Relaxed point defects in WCo2B2Tc (Pmc21)

Each is one defect in a periodic cell, named by the atoms that it adds and removes. Nearby atoms may have rearranged, and its site needn't be the most stable one. Unless it was free, the lattice is the bulk crystal's, which may come from another functional.

Cu in place of one W atom (B32Co32CuTc16W15, net moment 2 μB), relaxed in r2SCAN:
96
Lattice="-6.4168 6.5071 5.6884 6.4168 6.5071 5.6884 -25.6672 13.0141 0" pbc="T T T"
B -11.243 7.333 1.267
B -24.057 13.847 1.284
B -3.21 4.025 1.559
B -16.04 10.539 1.556
Co -8.024 5.249 2.016
Co -4.81 5.249 2.016
Co -20.858 11.751 2.024
Co -17.643 11.751 2.024
Tc -14.467 9.241 2.688
Tc -11.201 9.241 2.688
Tc -27.26 15.751 2.674
Tc -24.075 15.751 2.674
W -9.635 7.021 2.994
W -6.417 7.022 3.001
W -22.451 13.52 3.003
W -19.25 13.522 3.011
Co -3.197 4.516 3.66
Co 0 4.519 3.671
Co 3.197 4.516 3.66
Co -16.037 11.025 3.666
Co -12.834 11.02 3.662
Co -9.63 11.025 3.666
B -4.807 5.675 4.123
B -1.599 5.676 4.132
B 1.599 5.676 4.132
B -14.437 12.178 4.124
B -11.23 12.178 4.124
B -17.654 12.176 4.171
B -9.619 8.996 4.421
B -6.417 8.999 4.417
B -3.215 8.996 4.421
B -22.436 15.475 4.419
B -19.25 15.475 4.432
B -16.064 15.475 4.419
Co -8.017 7.769 4.859
Co -4.817 7.769 4.859
Co -1.597 7.768 4.86
Co -20.853 14.257 4.866
Co -17.648 14.257 4.866
Co -14.442 14.284 4.852
Tc -11.239 10.279 5.529
Tc -8.017 10.269 5.542
Tc -4.816 10.269 5.542
Tc -1.594 10.279 5.529
Tc -24.057 16.788 5.529
Tc -20.833 16.789 5.52
Tc -17.668 16.789 5.52
Tc -14.444 16.788 5.529
W -16.034 12.502 5.844
W -12.834 12.507 5.843
W -9.633 12.502 5.844
Cu -6.417 12.507 5.831
W -28.873 19.013 5.84
W -25.667 19.007 5.85
W -22.461 19.013 5.84
W -19.25 19.006 5.847
Co -6.417 8.488 6.507
Co -3.205 8.502 6.514
Co 0 8.49 6.525
Co 3.205 8.502 6.514
Co -16.047 15.01 6.511
Co -12.834 15.006 6.513
Co -9.62 15.01 6.511
Co -19.25 15.011 6.554
B -8.007 13.84 6.956
B -14.441 13.856 6.97
B -11.226 13.856 6.97
B -27.271 20.35 6.978
B -24.063 20.35 6.978
B -20.86 20.354 6.972
B -6.417 10.535 7.227
B -3.206 10.532 7.248
B -16.044 17.046 7.244
B 0 10.545 7.256
B -19.25 17.017 7.259
B -12.834 17.047 7.276
Co -8.004 11.77 7.679
Co -4.83 11.77 7.679
Co -20.854 18.263 7.698
Co -17.647 18.263 7.698
Tc -14.444 15.748 8.372
Tc -11.223 15.748 8.372
Tc -27.271 22.255 8.376
Tc -24.064 22.255 8.376
W -9.616 13.528 8.682
W -6.417 13.527 8.681
W -22.467 20.028 8.692
W -19.25 20.031 8.688
Co 0 11.027 9.347
Co -12.834 17.554 9.378
B -1.609 12.182 9.812
B -14.43 18.683 9.859
B -6.417 15.491 10.088
B -19.25 22.003 10.098
Co -4.819 14.275 10.548
Co -17.642 20.791 10.541

Cu in place of one Tc atom (B32Co32CuTc15W16, net moment 2.4 μB), relaxed in r2SCAN:
96
Lattice="-6.4168 6.5071 5.6884 6.4168 6.5071 5.6884 -25.6672 13.0141 0" pbc="T T T"
B -11.229 7.339 1.282
B -24.063 13.837 1.276
B -16.025 10.542 1.544
B -3.197 4.025 1.572
Co -8.041 5.244 2.023
Co -4.813 5.245 2.013
Co -17.646 11.724 1.987
Co -20.869 11.765 2.027
Tc -14.452 9.249 2.679
Tc -11.229 9.238 2.687
Tc -27.226 15.748 2.694
Tc -24.063 15.724 2.654
W -9.629 7.023 3.003
W -6.415 7.014 2.995
W -22.462 13.525 3.003
W -19.25 13.526 3.001
Co -3.207 4.51 3.659
Co 0.046 4.503 3.717
Co 3.163 4.503 3.717
Co -16.043 11.032 3.662
Co -12.829 11.019 3.675
Co -9.63 11.019 3.675
B -4.813 5.663 4.119
B -1.598 5.664 4.127
B 1.604 5.745 4.131
B -17.646 12.177 4.124
B -14.433 12.179 4.134
B -11.229 12.18 4.135
B -9.621 8.989 4.414
B -6.42 8.985 4.407
B -3.206 8.985 4.407
B -22.469 15.503 4.433
B -19.251 15.487 4.4
B -16.042 15.487 4.4
Co -4.813 7.767 4.846
Co -8.025 7.765 4.853
Co -1.6 7.765 4.853
Co -20.854 14.272 4.858
Co -17.646 14.272 4.862
Co -14.439 14.272 4.858
Tc -11.229 10.282 5.537
Tc -8.017 10.28 5.534
Tc -4.813 10.279 5.525
Tc -1.609 10.28 5.534
Tc -20.82 16.79 5.534
Tc -17.646 16.783 5.519
Tc -14.472 16.79 5.534
Cu -24.063 16.753 5.575
W -16.04 12.504 5.846
W -6.418 12.504 5.846
W -28.875 19.009 5.839
W -25.655 19.006 5.841
W -22.471 19.006 5.841
W -19.251 19.009 5.839
W -12.83 12.504 5.851
W -9.629 12.504 5.851
Co -6.418 8.488 6.5
Co -3.207 8.488 6.5
Co -0.007 8.497 6.526
Co 3.216 8.497 6.526
Co -19.249 15.001 6.518
Co -16.043 15.001 6.518
Co -12.841 15.03 6.496
Co -9.618 15.03 6.496
B -14.427 13.866 6.967
B -11.229 13.874 6.952
B -8.032 13.866 6.967
B -27.27 20.345 6.971
B -20.856 20.345 6.971
B -24.063 20.361 6.978
B -12.85 17.049 7.232
B -6.405 10.53 7.257
B -3.22 10.53 7.257
B -0.011 10.532 7.26
B -19.249 17.045 7.26
B -16.044 17.045 7.26
Co -8.001 11.751 7.712
Co -4.813 11.754 7.697
Co -20.841 18.272 7.716
Co -17.646 18.254 7.699
Tc -14.424 15.756 8.368
Tc -11.229 15.754 8.39
Tc -27.317 22.256 8.383
Tc -24.063 22.254 8.371
W -9.627 13.521 8.684
W -6.413 13.53 8.691
W -22.459 20.033 8.689
W -19.247 20.032 8.691
Co -0.002 11.017 9.347
Co -12.833 17.539 9.35
B -1.61 12.171 9.815
B -14.443 18.686 9.822
B -6.42 15.496 10.102
B -19.24 22.01 10.121
Co -17.646 20.759 10.521
Co -4.813 14.299 10.56

Cu in place of one Co atom (B32Co31CuTc16W16), relaxed in r2SCAN:
96
Lattice="-6.4168 6.5071 5.6884 6.4168 6.5071 5.6884 -25.6672 13.0141 0" pbc="T T T"
B -11.225 7.351 1.287
B -24.044 13.798 1.305
B -3.207 4.03 1.563
B -16.044 10.537 1.563
Co -8.016 5.246 2.015
Co -4.813 5.245 2.015
Co -20.854 11.758 2.009
Co -17.642 11.758 2.008
Tc -14.451 9.236 2.688
Tc -11.215 9.236 2.688
Tc -27.289 15.763 2.696
Tc -24.04 15.764 2.696
W -9.617 7.023 3.007
W -6.413 7.014 3
W -22.453 13.52 3.01
W -19.248 13.538 2.997
Co -3.206 4.525 3.677
Co 0.002 4.529 3.671
Co 3.211 4.527 3.676
Co -16.05 11.027 3.677
Co -12.831 11.011 3.681
Co -9.613 11.025 3.676
B -4.815 5.663 4.129
B -1.602 5.677 4.132
B 1.607 5.677 4.131
B -17.651 12.19 4.124
B -14.437 12.168 4.131
B -11.225 12.167 4.131
B -6.414 9.028 4.339
B -9.612 8.984 4.423
B -3.216 8.984 4.425
B -22.462 15.493 4.413
B -19.248 15.497 4.406
B -16.034 15.492 4.413
Co -8 7.76 4.85
Co -4.828 7.76 4.85
Co -1.607 7.771 4.86
Co -20.848 14.278 4.86
Co -17.649 14.279 4.86
Co -14.43 14.276 4.853
Tc -11.21 10.277 5.531
Tc -8.012 10.303 5.517
Tc -4.817 10.303 5.517
Tc -1.619 10.278 5.531
Tc -24.068 16.789 5.525
Tc -20.86 16.787 5.528
Tc -17.638 16.787 5.529
Tc -14.424 16.789 5.526
W -16.036 12.509 5.847
W -12.83 12.5 5.846
W -9.626 12.508 5.847
W -6.414 12.509 5.847
W -28.877 19.01 5.846
W -25.665 19.02 5.849
W -22.452 19.01 5.845
W -19.248 18.981 5.858
Cu -6.414 8.527 6.519
Co -3.225 8.492 6.513
Co 0.003 8.509 6.515
Co 3.231 8.493 6.512
Co -19.249 15.013 6.52
Co -16.036 15.005 6.511
Co -12.83 15.006 6.522
Co -9.626 15.003 6.512
B -14.432 13.852 6.971
B -11.229 13.851 6.971
B -8.021 13.856 6.976
B -20.869 20.305 6.993
B -27.275 20.366 6.971
B -24.054 20.366 6.971
B -3.205 10.538 7.252
B 0.002 10.532 7.254
B -6.415 10.595 7.292
B -19.248 17.038 7.27
B -16.035 17.043 7.251
B -12.831 17.048 7.252
Co -8.036 11.757 7.701
Co -4.795 11.758 7.701
Co -20.859 18.244 7.713
Co -17.636 18.244 7.713
Tc -14.449 15.748 8.378
Tc -11.211 15.748 8.378
Tc -27.29 22.254 8.369
Tc -24.039 22.254 8.369
W -9.629 13.528 8.696
W -6.415 13.532 8.691
W -22.46 20.027 8.698
W -19.248 20.011 8.692
Co -12.83 17.545 9.344
Co 0.002 11.014 9.358
B -1.597 12.173 9.816
B -14.428 18.695 9.812
B -6.414 15.493 10.103
B -19.247 22.003 10.084
Co -4.803 14.278 10.549
Co -17.648 20.783 10.541

Cu in place of one B atom (B31Co32CuTc16W16), relaxed in r2SCAN:
96
Lattice="-6.4168 6.5071 5.6884 6.4168 6.5071 5.6884 -25.6672 13.0141 0" pbc="T T T"
B -11.232 7.348 1.284
B -24.058 13.848 1.281
B -3.226 4.05 1.551
B -16.04 10.546 1.601
Co -8.007 5.251 2.014
Co -4.822 5.251 2.014
Co -20.833 11.757 2.029
Co -17.663 11.757 2.029
Tc -27.42 15.762 2.612
Tc -23.909 15.762 2.612
Tc -14.443 9.248 2.688
Tc -11.218 9.248 2.687
W -9.622 7.025 3.009
W -6.414 7.019 3.011
W -22.443 13.511 2.992
W -19.248 13.535 3.01
Co 0.002 4.643 3.634
Co -3.209 4.548 3.671
Co 3.214 4.549 3.672
Co -16.043 11.022 3.679
Co -12.831 11.022 3.659
Co -9.619 11.022 3.678
B -4.818 5.674 4.132
B -1.607 5.696 4.127
B 1.612 5.696 4.127
B -17.648 12.176 4.136
B -14.439 12.158 4.127
B -11.223 12.158 4.127
Cu -25.664 15.549 4.316
B -9.627 8.979 4.417
B -6.414 8.99 4.424
B -3.201 8.979 4.417
B -22.447 15.499 4.411
B -19.248 15.508 4.397
B -16.048 15.499 4.411
Co -8.008 7.761 4.87
Co -4.821 7.761 4.87
Co -1.578 7.765 4.853
Co -14.529 14.183 4.883
Co -20.848 14.279 4.858
Co -17.647 14.278 4.858
Tc -11.237 10.28 5.529
Tc -8.026 10.273 5.54
Tc -4.803 10.273 5.54
Tc -1.589 10.28 5.529
Tc -20.888 16.789 5.53
Tc -17.608 16.789 5.53
Tc -23.949 16.808 5.568
Tc -14.546 16.808 5.568
W -16.05 12.497 5.849
W -12.831 12.516 5.836
W -9.612 12.497 5.849
W -6.414 12.502 5.85
W -28.87 19.021 5.85
W -25.665 18.992 5.849
W -19.248 19.003 5.847
W -22.459 19.02 5.85
Co -3.18 8.475 6.472
Co 0.003 8.502 6.535
Co 3.185 8.474 6.473
Co -19.248 15.028 6.502
Co -16.05 14.998 6.541
Co -9.612 14.998 6.541
Co -6.414 8.512 6.552
Co -12.831 14.986 6.575
B -14.444 13.838 6.987
B -11.218 13.839 6.987
B -8.014 13.855 6.973
B -27.254 20.349 6.971
B -24.075 20.349 6.972
B -20.855 20.355 6.97
B -3.186 10.557 7.238
B -19.248 17.039 7.239
B -12.831 17.024 7.216
B -6.414 10.518 7.288
B 0.003 10.528 7.263
B -16.039 17.053 7.289
Co -8.034 11.777 7.694
Co -4.794 11.777 7.694
Co -20.855 18.257 7.702
Co -17.641 18.257 7.702
Tc -14.44 15.752 8.392
Tc -11.223 15.752 8.392
Tc -27.31 22.26 8.364
Tc -24.019 22.26 8.364
W -9.624 13.532 8.697
W -6.414 13.553 8.671
W -22.47 20.018 8.681
W -19.248 20.002 8.67
Co 0.002 10.998 9.363
Co -12.831 17.527 9.372
B -1.594 12.181 9.821
B -14.431 18.683 9.825
B -6.414 15.505 10.096
Co -4.833 14.272 10.542
Co -17.549 20.69 10.571
